Relaxed structures from a DFT study of the reaction AsH3(g) → AsH2* + H* (dissociative adsorption) at the two atoms of one dimer (bare Si and bare Si) on clean Ge(001)-2×1, with its top layer of Si

They can include metastable forms and reference structures, such as a clean host or a free molecule. Learned potentials proposed many of the starting structures, and made any amorphous part.

A slab (Ge96H32Si16), relaxed in r2SCAN+rVV10 with the first 64 atoms held:
144
Lattice="16.001 0 0 0 16.001 0 0 0 22.5" pbc="T T F"
H 2 0.829 6
H 6 0.829 6
H 10.001 0.829 6
H 14.001 0.829 6
H 2 3.171 6
H 6 3.171 6
H 10.001 3.171 6
H 14.001 3.171 6
H 2 4.829 6
H 6 4.829 6
H 10.001 4.829 6
H 14.001 4.829 6
H 2 7.171 6
H 6 7.171 6
H 10.001 7.171 6
H 14.001 7.171 6
H 2 8.83 6
H 6 8.83 6
H 10.001 8.83 6
H 14.001 8.83 6
H 2 11.172 6
H 6 11.172 6
H 10.001 11.172 6
H 14.001 11.172 6
H 2 12.83 6
H 6 12.83 6
H 10.001 12.83 6
H 14.001 12.83 6
H 2 15.172 6
H 6 15.172 6
H 10.001 15.172 6
H 14.001 15.172 6
Ge 2 2 7
Ge 6 2 7
Ge 10.001 2 7
Ge 14.001 2 7
Ge 2 6 7
Ge 6 6 7
Ge 10.001 6 7
Ge 14.001 6 7
Ge 2 10.001 7
Ge 6 10.001 7
Ge 10.001 10.001 7
Ge 14.001 10.001 7
Ge 2 14.001 7
Ge 6 14.001 7
Ge 10.001 14.001 7
Ge 14.001 14.001 7
Ge 0 2 8.414
Ge 4 2 8.414
Ge 8.001 2 8.414
Ge 12.001 2 8.414
Ge 0 6 8.414
Ge 4 6 8.414
Ge 8.001 6 8.414
Ge 12.001 6 8.414
Ge 0 10.001 8.414
Ge 4 10.001 8.414
Ge 8.001 10.001 8.414
Ge 12.001 10.001 8.414
Ge 0 14.001 8.414
Ge 4 14.001 8.414
Ge 8.001 14.001 8.414
Ge 12.001 14.001 8.414
Ge 4.014 0 9.827
Ge 7.925 0 9.82
Ge 12.014 0 9.827
Ge 15.925 0 9.821
Ge 4.078 4 9.821
Ge 7.989 4.001 9.826
Ge 12.078 4 9.82
Ge 15.989 4 9.826
Ge 4.014 8 9.827
Ge 7.924 8 9.82
Ge 12.014 8 9.827
Ge 15.925 8.001 9.821
Ge 4.078 12.001 9.821
Ge 7.989 12.001 9.826
Ge 12.078 12.001 9.821
Ge 15.989 12.001 9.826
Ge 1.957 0 11.121
Ge 9.958 -0.001 11.121
Ge 2.044 4.001 11.12
Ge 10.045 4 11.121
Ge 1.958 8 11.121
Ge 9.958 7.999 11.121
Ge 2.044 12.001 11.121
Ge 10.045 12.001 11.121
Ge 5.966 0 11.354
Ge 13.966 0 11.354
Ge 6.036 4 11.354
Ge 14.037 4 11.354
Ge 5.966 8.001 11.355
Ge 13.966 8 11.354
Ge 6.037 12.001 11.354
Ge 14.037 12.001 11.354
Ge 2.002 2.001 12.494
Ge 10.002 1.999 12.492
Ge 2.002 6 12.496
Ge 10.002 5.999 12.497
Ge 2.002 10.001 12.493
Ge 10.002 10 12.493
Ge 2.002 14.001 12.496
Ge 10.002 14.001 12.496
Ge 6.002 2 12.833
Ge 14.002 2 12.833
Ge 6.002 6 12.832
Ge 14.002 6 12.832
Ge 6.002 10.001 12.834
Ge 14.002 10.001 12.833
Ge 6.002 14.001 12.832
Ge 14.002 14.001 12.832
Ge 0.129 1.896 14.138
Ge 8.131 1.897 14.136
Ge 3.874 2.104 14.138
Ge 11.873 2.104 14.137
Ge 3.874 5.897 14.139
Ge 11.875 5.897 14.14
Ge 0.128 6.103 14.139
Ge 8.128 6.105 14.14
Ge 0.129 9.897 14.137
Ge 8.13 9.897 14.138
Ge 3.873 10.105 14.138
Ge 11.873 10.104 14.137
Ge 3.875 13.897 14.139
Ge 11.875 13.897 14.139
Ge 0.128 14.104 14.139
Ge 8.129 14.105 14.139
Si 2.962 0 14.853
Si 10.962 0 14.854
Si 1.042 4 14.851
Si 9.043 4.002 14.851
Si 2.962 8.001 14.853
Si 10.962 8 14.854
Si 1.042 12.001 14.851
Si 9.043 12.001 14.851
Si 0.738 0 15.572
Si 8.738 0.001 15.572
Si 3.266 4 15.573
Si 11.266 4 15.573
Si 0.738 8 15.572
Si 8.738 8.001 15.574
Si 3.266 12.001 15.574
Si 11.265 12 15.572

A slab (Ge96H32Si16), relaxed in r2SCAN+rVV10 with the first 64 atoms held:
144
Lattice="16.001 0 0 0 16.001 0 0 0 25" pbc="T T F"
H 2 0.829 6
H 6 0.829 6
H 10.001 0.829 6
H 14.001 0.829 6
H 2 3.171 6
H 6 3.171 6
H 10.001 3.171 6
H 14.001 3.171 6
H 2 4.829 6
H 6 4.829 6
H 10.001 4.829 6
H 14.001 4.829 6
H 2 7.171 6
H 6 7.171 6
H 10.001 7.171 6
H 14.001 7.171 6
H 2 8.83 6
H 6 8.83 6
H 10.001 8.83 6
H 14.001 8.83 6
H 2 11.172 6
H 6 11.172 6
H 10.001 11.172 6
H 14.001 11.172 6
H 2 12.83 6
H 6 12.83 6
H 10.001 12.83 6
H 14.001 12.83 6
H 2 15.172 6
H 6 15.172 6
H 10.001 15.172 6
H 14.001 15.172 6
Ge 2 2 7
Ge 6 2 7
Ge 10.001 2 7
Ge 14.001 2 7
Ge 2 6 7
Ge 6 6 7
Ge 10.001 6 7
Ge 14.001 6 7
Ge 2 10.001 7
Ge 6 10.001 7
Ge 10.001 10.001 7
Ge 14.001 10.001 7
Ge 2 14.001 7
Ge 6 14.001 7
Ge 10.001 14.001 7
Ge 14.001 14.001 7
Ge 0 2 8.414
Ge 4 2 8.414
Ge 8.001 2 8.414
Ge 12.001 2 8.414
Ge 0 6 8.414
Ge 4 6 8.414
Ge 8.001 6 8.414
Ge 12.001 6 8.414
Ge 0 10.001 8.414
Ge 4 10.001 8.414
Ge 8.001 10.001 8.414
Ge 12.001 10.001 8.414
Ge 0 14.001 8.414
Ge 4 14.001 8.414
Ge 8.001 14.001 8.414
Ge 12.001 14.001 8.414
Ge 4.013 0 9.827
Ge 7.923 0 9.82
Ge 12.013 0 9.826
Ge 15.924 0 9.821
Ge 4.077 4 9.821
Ge 7.988 4.001 9.826
Ge 12.078 4 9.821
Ge 15.988 4.001 9.826
Ge 4.013 8 9.827
Ge 7.923 8.001 9.82
Ge 12.013 8 9.827
Ge 15.924 8 9.821
Ge 4.077 12.001 9.821
Ge 7.988 12.001 9.826
Ge 12.078 12 9.821
Ge 15.988 12.001 9.826
Ge 1.957 0.001 11.121
Ge 9.957 -0.001 11.121
Ge 2.044 4.002 11.121
Ge 10.044 4 11.12
Ge 1.957 8.001 11.122
Ge 9.956 8.001 11.121
Ge 2.043 12.002 11.121
Ge 10.044 12.003 11.121
Ge 5.965 0 11.354
Ge 13.965 0 11.355
Ge 6.036 4 11.354
Ge 14.037 4 11.355
Ge 5.965 8 11.354
Ge 13.966 8 11.355
Ge 6.036 12.001 11.355
Ge 14.036 12 11.355
Ge 1.999 2.001 12.493
Ge 10.002 2 12.493
Ge 1.998 6.001 12.496
Ge 10.002 6.001 12.495
Ge 2.001 10.002 12.493
Ge 10.001 10.002 12.493
Ge 2.001 14.002 12.495
Ge 10.001 14.001 12.497
Ge 6.001 2 12.834
Ge 14.002 2 12.834
Ge 5.999 6 12.832
Ge 14.002 6 12.834
Ge 6 10.001 12.834
Ge 14.002 10 12.834
Ge 6.001 14.001 12.833
Ge 14 14 12.833
Ge 0.129 1.896 14.139
Ge 8.13 1.893 14.137
Ge 3.871 2.102 14.136
Ge 11.873 2.104 14.138
Ge 3.872 5.895 14.139
Ge 11.875 5.896 14.14
Ge 0.128 6.105 14.141
Ge 8.127 6.101 14.137
Ge 0.13 9.895 14.139
Ge 8.129 9.9 14.137
Ge 3.872 10.104 14.138
Ge 11.873 10.106 14.137
Ge 3.874 13.895 14.14
Ge 11.873 13.896 14.14
Ge 0.127 14.104 14.137
Ge 8.128 14.108 14.141
Si 9.045 3.999 14.848
Si 10.959 0 14.851
Si 1.038 3.999 14.858
Si 2.957 7.999 14.851
Si 10.965 8.001 14.855
Si 1.042 12.001 14.85
Si 9.045 12.002 14.851
Si 2.958 15.998 14.851
Si 0.735 -0.002 15.572
Si 8.737 0 15.578
Si 3.263 3.999 15.57
Si 11.266 4 15.575
Si 0.736 8 15.578
Si 8.739 8.001 15.562
Si 3.264 12 15.574
Si 11.267 12.001 15.576

A slab (AsGe96H35Si16), relaxed in r2SCAN+rVV10 with the first 64 atoms held:
148
Lattice="16.001 0 0 0 16.001 0 0 0 25" pbc="T T F"
H 2 0.829 6
H 6 0.829 6
H 10.001 0.829 6
H 14.001 0.829 6
H 2 3.171 6
H 6 3.171 6
H 10.001 3.171 6
H 14.001 3.171 6
H 2 4.829 6
H 6 4.829 6
H 10.001 4.829 6
H 14.001 4.829 6
H 2 7.171 6
H 6 7.171 6
H 10.001 7.171 6
H 14.001 7.171 6
H 2 8.83 6
H 6 8.83 6
H 10.001 8.83 6
H 14.001 8.83 6
H 2 11.172 6
H 6 11.172 6
H 10.001 11.172 6
H 14.001 11.172 6
H 2 12.83 6
H 6 12.83 6
H 10.001 12.83 6
H 14.001 12.83 6
H 2 15.172 6
H 6 15.172 6
H 10.001 15.172 6
H 14.001 15.172 6
Ge 2 2 7
Ge 6 2 7
Ge 10.001 2 7
Ge 14.001 2 7
Ge 2 6 7
Ge 6 6 7
Ge 10.001 6 7
Ge 14.001 6 7
Ge 2 10.001 7
Ge 6 10.001 7
Ge 10.001 10.001 7
Ge 14.001 10.001 7
Ge 2 14.001 7
Ge 6 14.001 7
Ge 10.001 14.001 7
Ge 14.001 14.001 7
Ge 0 2 8.414
Ge 4 2 8.414
Ge 8.001 2 8.414
Ge 12.001 2 8.414
Ge 0 6 8.414
Ge 4 6 8.414
Ge 8.001 6 8.414
Ge 12.001 6 8.414
Ge 0 10.001 8.414
Ge 4 10.001 8.414
Ge 8.001 10.001 8.414
Ge 12.001 10.001 8.414
Ge 0 14.001 8.414
Ge 4 14.001 8.414
Ge 8.001 14.001 8.414
Ge 12.001 14.001 8.414
Ge 4.016 0 9.826
Ge 7.928 0 9.822
Ge 12.014 0 9.825
Ge 15.925 0 9.821
Ge 4.078 4.001 9.822
Ge 7.983 3.999 9.825
Ge 12.069 4.002 9.824
Ge 15.988 4.001 9.826
Ge 4.017 8 9.827
Ge 7.925 8 9.818
Ge 12.012 8 9.824
Ge 15.927 8.001 9.816
Ge 4.078 12 9.823
Ge 7.984 12.002 9.826
Ge 12.069 11.999 9.824
Ge 15.988 12.001 9.826
Ge 1.959 -0.001 11.12
Ge 9.963 -0.001 11.125
Ge 2.044 4.002 11.123
Ge 10.032 4 11.127
Ge 1.959 7.999 11.117
Ge 9.957 7.999 11.118
Ge 2.044 11.999 11.123
Ge 10.033 12.001 11.128
Ge 14.034 3.999 11.35
Ge 13.97 8 11.343
Ge 14.034 12.002 11.35
Ge 5.968 0 11.355
Ge 13.966 0 11.352
Ge 6.036 4.005 11.359
Ge 5.969 8 11.354
Ge 6.036 11.996 11.359
Ge 2.002 1.999 12.493
Ge 10 1.999 12.496
Ge 2.002 6.004 12.497
Ge 9.993 5.999 12.487
Ge 2.003 9.995 12.495
Ge 9.994 10.001 12.485
Ge 2.002 14 12.496
Ge 10.001 14.003 12.5
Ge 6.005 2.001 12.833
Ge 13.999 2 12.831
Ge 6.021 6.006 12.839
Ge 14.004 6.002 12.819
Ge 6.021 9.995 12.839
Ge 14.005 9.998 12.82
Ge 6.005 14 12.832
Ge 14 14.001 12.829
Ge 0.127 1.897 14.133
Ge 8.133 1.903 14.14
Ge 3.875 2.105 14.137
Ge 11.875 2.107 14.138
Ge 3.881 5.902 14.138
Ge 11.855 5.915 14.075
Ge 0.123 6.106 14.135
Ge 0.125 9.896 14.134
Ge 3.88 10.1 14.137
Ge 11.855 10.085 14.074
Ge 3.877 13.896 14.14
Ge 11.878 13.896 14.14
Ge 0.125 14.104 14.135
Ge 8.131 14.1 14.142
Ge 8.147 6.136 14.158
Ge 8.148 9.867 14.155
Si 1.042 4.001 14.843
Si 9.041 4.018 14.83
Si 1.042 12.001 14.845
Si 9.039 11.985 14.829
Si 2.963 -0.001 14.852
Si 10.966 0 14.857
Si 2.966 8.001 14.868
Si 11.066 8 15.052
Si 11.263 4.027 15.527
Si 11.261 11.973 15.523
Si 0.739 0.001 15.564
Si 8.744 0.001 15.558
Si 3.262 4.003 15.569
Si 0.727 8.001 15.576
Si 3.263 11.997 15.572
Si 8.715 8.002 15.684
H 13.715 7.994 17.098
As 12.213 7.997 17.181
H 11.97 6.838 18.1
H 11.975 9.155 18.101

A slab (AsGe96H35Si16), relaxed in r2SCAN+rVV10 with the first 64 atoms held:
148
Lattice="16.001 0 0 0 16.001 0 0 0 25" pbc="T T F"
H 2 0.829 6
H 6 0.829 6
H 10.001 0.829 6
H 14.001 0.829 6
H 2 3.171 6
H 6 3.171 6
H 10.001 3.171 6
H 14.001 3.171 6
H 2 4.829 6
H 6 4.829 6
H 10.001 4.829 6
H 14.001 4.829 6
H 2 7.171 6
H 6 7.171 6
H 10.001 7.171 6
H 14.001 7.171 6
H 2 8.83 6
H 6 8.83 6
H 10.001 8.83 6
H 14.001 8.83 6
H 2 11.172 6
H 6 11.172 6
H 10.001 11.172 6
H 14.001 11.172 6
H 2 12.83 6
H 6 12.83 6
H 10.001 12.83 6
H 14.001 12.83 6
H 2 15.172 6
H 6 15.172 6
H 10.001 15.172 6
H 14.001 15.172 6
Ge 2 2 7
Ge 6 2 7
Ge 10.001 2 7
Ge 14.001 2 7
Ge 2 6 7
Ge 6 6 7
Ge 10.001 6 7
Ge 14.001 6 7
Ge 2 10.001 7
Ge 6 10.001 7
Ge 10.001 10.001 7
Ge 14.001 10.001 7
Ge 2 14.001 7
Ge 6 14.001 7
Ge 10.001 14.001 7
Ge 14.001 14.001 7
Ge 0 2 8.414
Ge 4 2 8.414
Ge 8.001 2 8.414
Ge 12.001 2 8.414
Ge 0 6 8.414
Ge 4 6 8.414
Ge 8.001 6 8.414
Ge 12.001 6 8.414
Ge 0 10.001 8.414
Ge 4 10.001 8.414
Ge 8.001 10.001 8.414
Ge 12.001 10.001 8.414
Ge 0 14.001 8.414
Ge 4 14.001 8.414
Ge 8.001 14.001 8.414
Ge 12.001 14.001 8.414
Ge 4.018 0 9.829
Ge 7.931 0 9.817
Ge 12.019 0 9.825
Ge 15.93 0 9.819
Ge 4.056 4 9.823
Ge 7.98 4 9.828
Ge 12.056 4 9.826
Ge 15.971 3.998 9.825
Ge 4.025 8 9.822
Ge 7.946 8.001 9.815
Ge 12.028 8 9.82
Ge 15.947 8.001 9.822
Ge 4.056 12.001 9.824
Ge 7.98 12.001 9.829
Ge 12.056 12.001 9.827
Ge 15.971 12.003 9.825
Ge 1.96 -0.001 11.124
Ge 9.965 -0.001 11.115
Ge 2.016 3.996 11.128
Ge 10.025 3.997 11.143
Ge 1.982 8 11.132
Ge 9.98 8 11.118
Ge 2.016 12.004 11.13
Ge 10.025 12.003 11.144
Ge 6.022 3.997 11.347
Ge 5.988 8 11.337
Ge 13.99 8 11.344
Ge 6.022 12.004 11.348
Ge 5.977 0 11.351
Ge 13.975 0 11.353
Ge 14.019 4.002 11.354
Ge 14.018 11.999 11.354
Ge 2.006 1.994 12.498
Ge 10.001 1.985 12.497
Ge 2.062 5.996 12.5
Ge 10.069 6.007 12.49
Ge 2.062 10.003 12.5
Ge 10.069 9.991 12.49
Ge 2.007 14.006 12.502
Ge 10.002 14.014 12.501
Ge 6.016 1.998 12.83
Ge 14.008 2 12.833
Ge 5.972 6.002 12.813
Ge 13.958 6.006 12.827
Ge 5.971 9.999 12.814
Ge 13.958 9.994 12.827
Ge 6.016 14.003 12.83
Ge 14.008 14.001 12.832
Ge 0.134 1.884 14.148
Ge 8.139 1.877 14.148
Ge 3.89 2.096 14.131
Ge 11.881 2.09 14.135
Ge 0.102 5.992 14.118
Ge 8.13 6.005 14.057
Ge 0.101 10.011 14.119
Ge 8.13 9.998 14.057
Ge 3.892 13.905 14.134
Ge 11.884 13.911 14.138
Ge 3.866 5.99 14.165
Ge 11.849 6.06 14.174
Ge 11.85 9.942 14.174
Ge 3.866 10.011 14.164
Ge 0.132 14.119 14.15
Ge 8.137 14.125 14.151
Si 1.124 3.953 14.836
Si 9.094 3.962 14.834
Si 1.196 8.002 14.826
Si 1.124 12.05 14.836
Si 9.095 12.041 14.835
Si 2.973 0 14.852
Si 10.959 -0.001 14.869
Si 9.08 8.002 15.061
Si 3.33 4.018 15.536
Si 11.3 4.043 15.47
Si 3.396 8.001 15.497
Si 3.33 11.982 15.536
Si 11.301 11.958 15.471
Si 0.751 0.001 15.581
Si 8.735 0.001 15.602
Si 11.404 8.001 15.622
H 6.409 7.99 17.153
As 7.915 7.995 17.197
H 8.18 6.838 18.114
H 8.174 9.147 18.122
